Relaxed structures: amorphous Al64Sr22Hf7Si7 oxide

A learned potential made each cell by melting and quenching, and DFT then relaxed it at 0 K.

A cell of the glass, with its volume free (Al26Hf3O60Si3Sr9), relaxed in r2SCAN+rVV10:
101
Lattice="10.8539 0 0 0 10.8539 0 0 0 10.8539" pbc="T T T"
Al 4.938 8.307 0.23
Al 3.158 2.951 0.26
O 2.174 4.66 0.319
Al 9.674 9.572 0.312
O 10.375 4.314 0.409
O 0.463 10.099 0.406
O 3.951 9.732 0.565
O 7.814 5.01 0.789
Al 7.79 1.303 0.925
O 4.745 3.514 0.871
O 9.347 8.062 1.189
O 8.736 10.727 1.168
O 6.12 0.717 1.396
Al 0.834 5.091 1.388
O 2.198 2.248 1.557
O 5.195 7.402 1.641
O 0.865 6.851 1.741
O 8.794 2.436 1.793
Al 9.086 4.148 1.763
Sr 0.033 1.029 2.254
Sr 5.712 5.165 2.276
Si 10.5 7.774 2.272
Sr 2.654 8.872 2.391
Sr 7.164 8.98 2.36
O 10.626 4.677 2.801
O 0.208 9.153 2.937
Al 5.562 1.246 2.959
Al 2.698 2.741 3.173
O 2.963 4.513 3.317
O 8.226 4.697 3.471
O 9.705 7.235 3.63
O 4.164 1.964 3.691
O 6.571 2.449 3.771
O 5.517 10.562 3.883
Al 9.703 5.52 4.078
O 1.379 2.278 4.218
O 2.47 10.53 4.326
O 4.923 5.927 4.479
O 8.423 10.189 4.521
Al 7.808 3.377 4.612
O 3.776 8.358 4.607
Si 3.547 5.082 4.731
O 6.856 8.162 4.65
Hf 10.224 9.02 4.894
O 10.69 0.133 5.001
Al 4.058 10.259 5.036
Al 1.483 0.824 5.207
O 9.201 2.504 5.216
Al 5.306 7.564 5.178
Al 6.752 10.022 5.198
Al 8.944 0.79 5.513
O 2.491 6.011 5.559
Hf 5.327 2.282 5.659
O 3.863 3.807 5.704
O 0.967 8.222 5.677
O 9.886 5.489 5.78
Al 2.61 7.772 5.793
O 7.005 0.878 5.91
O 6.802 3.835 6.012
Sr 0.637 3.721 6.133
O 5.311 9.556 6.128
O 3.92 0.834 6.205
Sr 7.819 6.567 6.688
O 9.386 8.437 6.689
O 1.378 1.443 6.87
O 5.476 7.134 6.888
O 9.268 0.454 7.257
O 3.2 8.44 7.315
O 5.234 2.446 7.744
Sr 4.867 4.924 7.673
Sr 0.299 7.133 7.826
Al 5.257 8.879 7.759
Sr 7.804 2.322 7.939
Al 9.152 9.682 7.936
O 7.123 9.058 7.974
Al 0.339 0.87 8.189
Hf 3.634 1.223 8.254
O 0.106 9.931 8.411
O 2.872 5.936 8.537
O 0.525 4.742 8.637
Al 3.158 7.595 8.843
O 4.791 10.446 8.78
O 10.331 2.174 9.015
O 8.678 4.484 9.072
O 1.954 0.514 9.212
O 2.943 3.16 9.255
Al 2.092 4.684 9.397
O 4.798 7.818 9.396
O 7.488 6.719 9.542
Al 10.226 3.808 9.57
O 6.178 4.413 9.641
Al 7.36 8.45 9.582
O 8.985 9.108 9.634
O 1.819 8.179 9.735
Al 1.315 9.836 9.766
Si 7.564 5.183 10.042
O 4.427 1.549 10.28
O 7.185 1.941 10.266
Al 5.69 2.861 10.388
Al 5.146 10.798 10.631
O 6.415 9.322 10.782

A cell of the glass, with its volume free (Al26Hf3O60Si3Sr9), relaxed in r2SCAN+rVV10:
101
Lattice="10.8842 0 0 0 10.8842 0 0 0 10.8842" pbc="T T T"
O 6.704 0.223 0.152
Al 1.814 5.179 0.23
O 2.005 3.433 0.267
O 1.773 9.263 0.271
Sr 10.472 10.409 0.424
O 4.443 3.032 0.64
O 2.073 1.127 0.666
O 2.677 6.914 0.652
O 0.043 7.608 0.741
O 5.272 5.532 0.873
O 8.35 6.541 0.999
Al 4.501 7.058 1.042
O 4.248 10.278 1.082
Si 1.549 7.985 1.219
Al 2.908 2.435 1.528
Hf 10.127 5.794 1.479
O 8.479 9.416 1.462
Al 8.567 3.016 1.591
Al 7.538 10.869 1.653
Al 5.408 4.046 1.763
O 8.855 1.271 1.963
O 1.18 5.357 1.981
O 7.063 3.636 2.141
Al 8.329 7.861 2.209
O 9.897 3.905 2.396
O 4.342 7.493 2.681
Al 4.682 10.848 2.692
O 3.827 1.465 2.827
O 1.63 8.205 2.806
O 6.406 0.048 2.939
O 2.328 3.353 2.998
O 10.559 10.284 3.092
O 9.665 6.954 3.151
Al 0.63 3.794 3.293
O 7.02 7.789 3.298
O 4.698 4.241 3.387
Al 9.812 0.92 3.472
Al 5.433 8.196 3.787
O 0.264 2.016 3.937
Sr 2.903 6 3.89
Al 0.766 9.24 3.9
Al 3.788 2.791 4.04
Sr 6.93 5.282 4.245
O 4.561 9.756 4.226
O 0.573 5.075 4.579
Al 10.266 6.402 4.719
O 1.846 10.393 4.733
O 8.833 0.991 4.876
Al 1.27 1.139 5.173
O 4.998 2.19 5.189
O 5.381 7.15 5.232
O 0.155 8.028 5.209
Sr 6.598 0.441 5.373
O 2.422 2.422 5.487
O 2.672 8.009 5.589
Al 3.343 9.709 5.593
O 8.981 5.881 5.716
Si 1.3 7.875 6.431
Al 9.423 1.5 6.458
O 7.125 8.748 6.496
O 0.222 0.783 6.626
O 9.589 3.214 6.578
O 6.897 4.46 6.639
Si 5.767 7.851 6.642
O 3.931 4.329 6.748
O 3.36 0.182 6.784
Hf 3.972 2.251 6.902
Al 8.628 4.638 6.898
Sr 1.148 4.112 7.029
O 4.608 9.003 6.951
O 1.097 6.52 7.25
O 8.271 0.69 7.505
Al 5.425 4.886 7.459
O 1.287 9.054 7.542
O 5.476 1.2 7.69
O 5.533 6.681 7.776
Al 4.696 10.521 7.986
Al 0.534 10.578 8.059
Hf 8.018 9.551 8.161
O 9.091 5.003 8.564
O 9.98 9.894 8.838
O 3.109 2.551 8.886
Sr 3.376 7.562 8.927
O 6.222 9.905 8.881
O 8.209 7.839 8.993
O 0.262 2.852 9.082
O 5.496 4.098 9.058
Sr 10.399 7.273 9.104
Sr 7.011 1.997 9.317
O 1.424 0.377 9.382
O 3.912 10.181 9.518
Al 9.972 3.963 9.677
O 2.955 5.283 9.7
Al 1.648 2.105 9.888
Al 3.937 3.814 9.907
Sr 6.947 6.125 9.99
O 0.056 5.243 10.501
Al 5.451 9.849 10.575
O 5.249 8.057 10.709
O 8.776 3.268 10.757
Al 2.799 10.609 10.803

A cell of the glass, with its volume free (Al26Hf3O60Si3Sr9), relaxed in r2SCAN+rVV10:
101
Lattice="11.0298 0 0 0 11.0298 0 0 0 11.0298" pbc="T T T"
O 7.411 8.06 0.243
Sr 2.906 3.536 0.296
Al 5.98 1.323 0.527
O 4.523 8.477 0.468
O 0.608 9.683 0.606
Al 6.138 9.186 0.711
O 7.562 1.955 0.833
Al 7.486 6.41 0.873
O 5.984 5.525 0.989
Al 1.06 7.951 1.034
O 10.554 7.172 1.136
Al 10.145 10.514 1.381
O 4.924 0.847 1.822
Sr 2.744 10.738 1.831
O 10.444 1.039 2.001
O 1.836 2.177 2.014
O 9.188 4.287 2.078
Al 8.059 2.944 2.158
O 3.873 4.488 2.258
Si 5.449 4.776 2.356
Al 9.572 7.724 2.409
O 6.345 9.467 2.426
O 8.157 6.701 2.476
O 9.495 9.423 2.545
O 1.781 8.08 2.62
O 6.445 3.551 2.696
Si 0.632 1.574 2.919
Sr 4.264 7.784 3.117
Al 5.465 10.823 3.104
Al 9.1 5.438 3.38
O 5.652 5.825 3.622
O 1.312 0.297 3.722
O 10.373 6.697 3.725
O 8.442 2.262 3.786
O 4.047 10.057 3.751
O 0.155 2.723 3.965
Sr 2.339 3.819 4.074
Al 0.878 7.605 4.069
O 6.318 0.508 4.456
Sr 8.464 10.136 4.582
Al 7.051 2.019 4.844
O 8.2 5.178 4.867
O 1.987 6.468 4.876
Al 9.781 2.353 5.031
Al 6.419 5.101 4.995
O 0.238 8.926 4.989
O 10.239 0.607 5.348
Al 0.946 10.554 5.292
O 6.076 3.384 5.4
O 3.52 2.068 5.709
O 3.907 4.87 5.704
O 4.259 7.465 5.866
Si 3.146 6.292 6.018
Sr 4.565 10.46 6.055
O 8.188 1.699 6.206
O 9.977 3.733 6.166
Al 4.579 3.321 6.333
O 6.575 8.796 6.376
O 2.239 9.77 6.392
O 6.435 5.805 6.596
O 1.068 0.757 6.76
Al 2.269 1.98 6.937
Al 5.674 7.364 6.946
O 9.313 9.696 6.872
O 1.687 3.626 6.962
Hf 8.623 5.112 6.984
Hf 10.073 0.564 7.443
Sr 0.249 7.77 7.376
Al 7.977 8.781 7.402
O 2.465 6.253 7.498
O 5.758 1.606 7.587
Al 7.459 2.057 7.769
Al 0.109 3.766 7.787
O 8.385 7.092 7.796
O 10.363 5.379 8.006
Al 2.055 10.452 8.029
O 4.091 3.535 8.064
O 7.658 3.77 8.071
O 3.057 0.99 8.299
O 10.428 2.266 8.311
Al 2.66 4.726 8.467
O 5.274 7.331 8.639
O 8.25 0.796 8.68
O 0.342 10.349 8.674
Al 4.511 1.905 8.755
O 2.837 9.206 9.002
O 7.712 9.177 9.061
O 1.292 4.083 9.388
Sr 5.977 4.993 9.431
O 10.152 7.978 9.617
Al 8.391 7.599 9.67
O 3.643 5.464 9.8
Hf 3.633 7.611 9.876
Al 7.896 10.687 9.92
Al 10.736 9.535 10.074
O 4.947 2.217 10.398
O 8.212 5.928 10.361
Sr 10.626 5.426 10.522
O 1.873 7.172 10.791
O 9.393 10.463 10.818
O 6.409 10.735 10.847

A cell of the glass, with its volume free (Al26Hf2O58Si3Sr9), relaxed in r2SCAN+rVV10:
98
Lattice="10.8675 0 0 0 10.8675 0 0 0 10.8675" pbc="T T T"
Al 10.643 10.463 0.028
Al 9.384 7.239 0.061
O 4.653 6.739 0.239
O 4.393 9.898 0.244
O 7.002 10.318 0.238
O 9.348 9.071 0.269
O 2.057 2.789 0.589
Hf 4.042 2.631 1.047
Si 8.272 9.967 1.178
O 0.936 10.306 1.342
O 9.134 0.44 1.435
O 4.171 4.611 1.424
Al 10.043 4.762 1.561
O 9.34 6.342 1.566
O 0.971 4.889 1.751
O 3.496 0.796 2.004
Al 4.825 6.37 2.007
Al 4.31 9.968 2.02
O 0.993 7.675 2.079
Sr 0.411 1.785 2.234
Sr 7.378 2.165 2.206
O 5.145 8.162 2.378
O 7.929 9.036 2.442
O 9.486 3.548 2.7
Al 1.272 9.276 2.682
Al 1.566 6.182 2.764
O 4.939 2.603 2.952
O 3.311 6.506 3.061
O 2.985 9.322 3.142
O 5.796 10.54 3.09
O 5.975 5.7 3.17
Al 6.474 8.714 3.409
Al 3.639 1.546 3.603
Sr 9.648 7.407 3.702
O 2.304 2.629 3.863
O 0.195 9.438 4.056
Al 3.716 7.995 4.151
O 0.739 5.918 4.274
Sr 4.083 4.502 4.357
Al 9.24 3.699 4.464
O 8.202 2.282 4.631
Al 6.941 5.974 4.597
O 7.383 7.697 4.588
O 0.383 1.084 4.725
O 8.503 5.241 4.717
Al 5.316 10.602 4.795
O 5.137 8.874 4.883
O 3.929 0.677 5.075
Si 10.798 10.501 5.258
Al 1.384 2.437 5.394
O 10.741 3.564 5.472
O 2.997 7.325 5.571
O 9.183 10.51 5.588
Al 0.872 5.02 5.732
Al 8.177 1.056 5.82
O 5.791 5.545 5.898
O 6.521 0.26 5.958
O 2.338 4.058 6.106
O 0.732 10.086 6.597
Sr 7.662 8.737 6.76
O 2.085 1.756 6.873
Al 2.501 6.845 7.145
O 0.877 5.999 7.189
Si 5.377 6.021 7.403
Sr 3.091 10.523 7.395
O 7.997 1.519 7.518
O 9.898 8.004 7.475
Al 6.29 1.081 7.587
O 3.783 5.696 7.724
O 5.804 7.533 7.722
O 5.243 2.486 7.843
Hf 3.03 3.134 7.944
Al 0.428 8.987 7.936
O 2.093 8.252 8.093
O 9.132 5.159 8.153
Al 10.316 6.433 8.21
O 6.161 5.064 8.501
O 5.735 10.69 8.663
Sr 9.626 2.804 8.881
O 1.373 3.397 9.094
O 3.066 1.347 9.236
Al 5.851 3.339 9.342
Al 7.789 5.237 9.263
O 0.48 9.761 9.466
O 4.205 3.796 9.844
O 10.71 6.926 9.849
Al 1.602 1.824 10.008
O 7.475 3.63 9.977
Sr 6.03 8.208 10.02
O 7.903 6.758 10.102
O 2.212 5.675 10.343
Al 5.527 0.171 10.388
O 0.016 1.27 10.38
Sr 1.985 8.085 10.595
Al 3.834 5.301 10.652
O 5.603 1.886 10.823
O 10.281 4.083 10.842
Al 1.162 4.369 10.806

A cell of the glass, with its volume free (Al26Hf3O58Si2Sr9), relaxed in r2SCAN+rVV10:
98
Lattice="10.8437 0 0 0 10.8437 0 0 0 10.8437" pbc="T T T"
O 3.112 10.177 0.029
Sr 2.114 7.494 0.147
Sr 7.931 6.93 0.257
Al 4.327 0.467 0.626
O 1.353 3.48 0.661
O 5.677 10.197 0.682
O 8.528 3.147 0.832
Hf 10.34 4.171 0.929
O 4.349 7.62 0.927
O 1.275 0.936 1.006
O 3.822 4.6 1.003
Sr 7.862 0.773 1.167
O 6.521 5.146 1.273
O 0.78 5.752 1.555
Al 10.597 9.343 1.649
Al 4.128 2.988 1.801
O 9.427 8.051 1.757
Al 5.259 8.877 1.803
Al 2.262 4.791 1.883
Al 7.803 4.299 1.992
O 9.182 5.436 2.085
O 3.922 1.197 2.162
Hf 4.997 6.074 2.163
O 6.513 7.768 2.221
Al 1.287 2.1 2.321
O 1.007 8.3 2.274
O 9.853 10.742 2.363
Al 10.545 6.832 2.51
O 10.6 2.959 2.713
O 2.545 3.258 2.835
O 3.048 5.961 3.015
O 5.214 3.501 3.129
O 6.397 1.014 3.193
O 4.432 9.56 3.212
Al 4.775 0.395 3.493
O 7.911 3.511 3.597
O 1.234 0.96 3.794
Al 10.41 0.282 3.972
Al 6.439 2.581 3.972
Al 9.59 3.183 4.127
O 5.524 6.143 4.126
Sr 8.114 8.178 4.085
O 10.368 6.693 4.239
Sr 2.312 8.416 4.268
O 9.371 1.528 4.774
O 10.488 9.662 4.835
Sr 3.504 4.363 4.906
O 4.048 1.177 4.953
Al 2.265 1.077 5.25
O 10.297 4.15 5.385
O 7.579 10.266 5.397
Si 5.287 6.639 5.637
O 6.501 2.05 5.692
Al 10.787 6.06 5.809
O 3.684 6.992 5.842
Al 8.027 1.018 5.857
O 1.939 2.565 6.047
O 6.216 7.889 5.993
O 2.102 10.502 6.205
O 1.531 5.235 6.39
O 0.847 7.637 6.382
Al 10.421 8.892 6.361
Al 5.032 1.21 6.508
Al 0.706 3.637 6.52
O 8.861 8.134 6.534
O 5.543 5.307 6.551
Al 6.699 9.431 6.643
O 5.265 10.414 6.981
O 9.804 5.872 7.387
O 8.428 1.211 7.525
Hf 2.498 6.879 7.554
Al 1.7 10.17 7.837
O 4.418 2.086 7.901
O 10.798 9.791 7.86
Al 8.637 7.164 7.965
O 0.218 3.568 8.197
Al 5.71 5.56 8.302
O 7.224 9.457 8.343
O 2.523 8.715 8.43
O 4.242 6.53 8.593
O 7.17 6.487 8.641
Al 10.8 5.267 8.721
Al 7.789 0.206 8.816
Sr 8.354 3.344 8.894
O 1.661 0.57 9.147
O 5.982 4.035 9.098
O 1.515 5.948 9.084
Sr 4.933 8.89 9.194
Al 5.416 2.42 9.317
Sr 2.383 3.071 9.307
O 9.518 7.804 9.365
Al 10.04 9.437 9.421
O 6.775 1.382 9.64
O 8.994 10.668 10.033
O 9.744 5.026 10.073
O 0.484 9.572 10.748
Si 1.624 10.813 10.657
O 4.392 2.122 10.783

A cell of the glass, with its volume free (Al26Hf3O60Si3Sr9), relaxed in r2SCAN+rVV10:
101
Lattice="11.0025 0 0 0 11.0025 0 0 0 11.0025" pbc="T T T"
O 1.801 1.933 0.005
Al 0.08 8.721 0.106
O 1.102 10.237 0.068
O 7.846 1.059 0.321
O 6.399 9.512 0.329
O 10.214 2.929 0.402
Al 4.62 9.313 0.456
Sr 2.424 6.406 0.631
Sr 4.549 2.126 0.94
O 6.47 6.039 1.385
O 4.381 7.873 1.38
Hf 0.919 3.377 1.472
Si 9.447 5.573 1.467
O 3.553 10.395 1.467
Al 1.775 10.041 1.681
O 2.84 4.059 1.76
O 0.785 8.587 1.769
O 10.988 5.129 1.93
Sr 8.329 9.599 1.925
O 9.232 7.081 1.997
O 8.502 4.403 2.135
Al 5.706 7.275 2.321
Al 6.878 4.893 2.631
O 5.684 3.593 2.723
O 0.517 2.432 3.144
Al 3.49 4.943 3.143
O 2.324 6.321 3.189
O 6.875 8.223 3.2
O 1.792 10.976 3.204
Al 3.623 10.676 3.31
O 8.271 0.513 3.446
O 4.4 1.192 3.438
O 4.765 6.258 3.478
Sr 0.105 7.132 3.565
Sr 9.091 2.92 3.923
Al 3.472 7.409 4.021
O 3.693 9.109 4
Al 4.924 2.724 4.073
O 7.322 5.637 4.192
Al 0.938 1.141 4.255
O 3.608 3.877 4.513
Al 7.745 7.369 4.49
O 9.179 9.383 4.849
Si 8.913 10.982 4.803
O 10.364 0.755 4.93
O 9.325 7.026 5.331
O 5.923 2.801 5.464
O 0.83 8.389 5.627
O 10.483 4.225 5.697
O 3.252 6.81 5.651
O 1.677 1.559 5.784
Sr 5.568 5.58 5.884
O 6.77 7.855 5.906
O 8.15 0.599 6.136
Sr 1.993 4.517 6.241
Al 10.169 8.583 6.252
Al 2.237 7.942 6.514
Hf 9.505 5.533 6.738
Al 5.215 2.609 7.011
O 4.13 1.234 7.244
Al 2.405 1.521 7.324
Sr 10.318 1.477 7.29
O 7.787 4.737 7.253
Si 6.486 8.425 7.37
O 3.301 8.968 7.446
O 5.929 10.043 7.411
Al 7.102 0.437 7.488
O 4.489 4.119 7.534
O 10.034 9.913 7.465
O 10.298 7.321 7.584
O 2.059 6.832 7.946
O 6.637 2.105 7.966
O 5.399 7.424 8.034
O 1.694 2.881 8.153
O 7.788 8.368 8.343
O 10.657 5.07 8.454
Hf 4.07 10.493 8.496
O 2.152 0.312 8.633
Al 7.451 3.613 8.562
Al 0.463 6.664 8.708
Al 3.716 7.531 8.703
Al 9.06 9.539 8.86
O 7.886 10.92 8.973
O 8.981 3.057 9.23
Al 4.696 4.621 9.247
O 10.45 0.867 9.633
O 6.4 4.496 9.606
O 3.955 6.119 9.728
Al 2.164 3.247 9.804
O 3.869 8.951 9.886
O 5.15 0.365 9.991
Al 10.266 4.248 10.025
Al 1.094 0.613 10.053
O 3.846 3.363 10.058
Sr 7.158 6.758 10.237
O 0.724 7.403 10.231
Al 6.825 10.981 10.425
Al 9.222 1.774 10.519
O 1.071 4.432 10.484
O 9.489 9.128 10.527
O 9.303 5.504 10.835
